Relaxed structures: AuSn4 with Fe on 1 of 4 Au sites and Zn on 6 of 16 Sn sites

The cell and atoms relaxed within their starting symmetry. The learned potential PET-MAD chose the sites of any additives.

The crystal (Au3FeSn10Zn6), relaxed in r2SCAN:
20
Lattice="6.6734 -0.1247 -0.1657 2.9689 8.2237 0.0231 2.9759 -1.0558 8.0519" pbc="T T T"
Au 1.541 4.13 0.031
Sn 2.305 1.495 0.105
Sn 7.25 6.591 0.407
Zn 6.031 2.431 0.478
Zn 3.823 3.648 1.466
Zn 4.794 7.221 1.605
Sn 6.013 0.353 2.519
Sn 7.158 4.099 2.496
Sn 3.249 1.037 2.991
Zn 4.762 5.334 3.253
Au 9.612 3.457 3.842
Fe 8.043 -0.608 3.901
Zn 7.494 1.886 4.349
Sn 9.008 6.079 4.613
Sn 5.397 3.339 5.409
Sn 6.232 6.365 5.407
Sn 7.562 0.039 6.432
Sn 8.732 3.423 6.556
Zn 6.628 4.637 7.82
Au 12.577 7.023 7.897
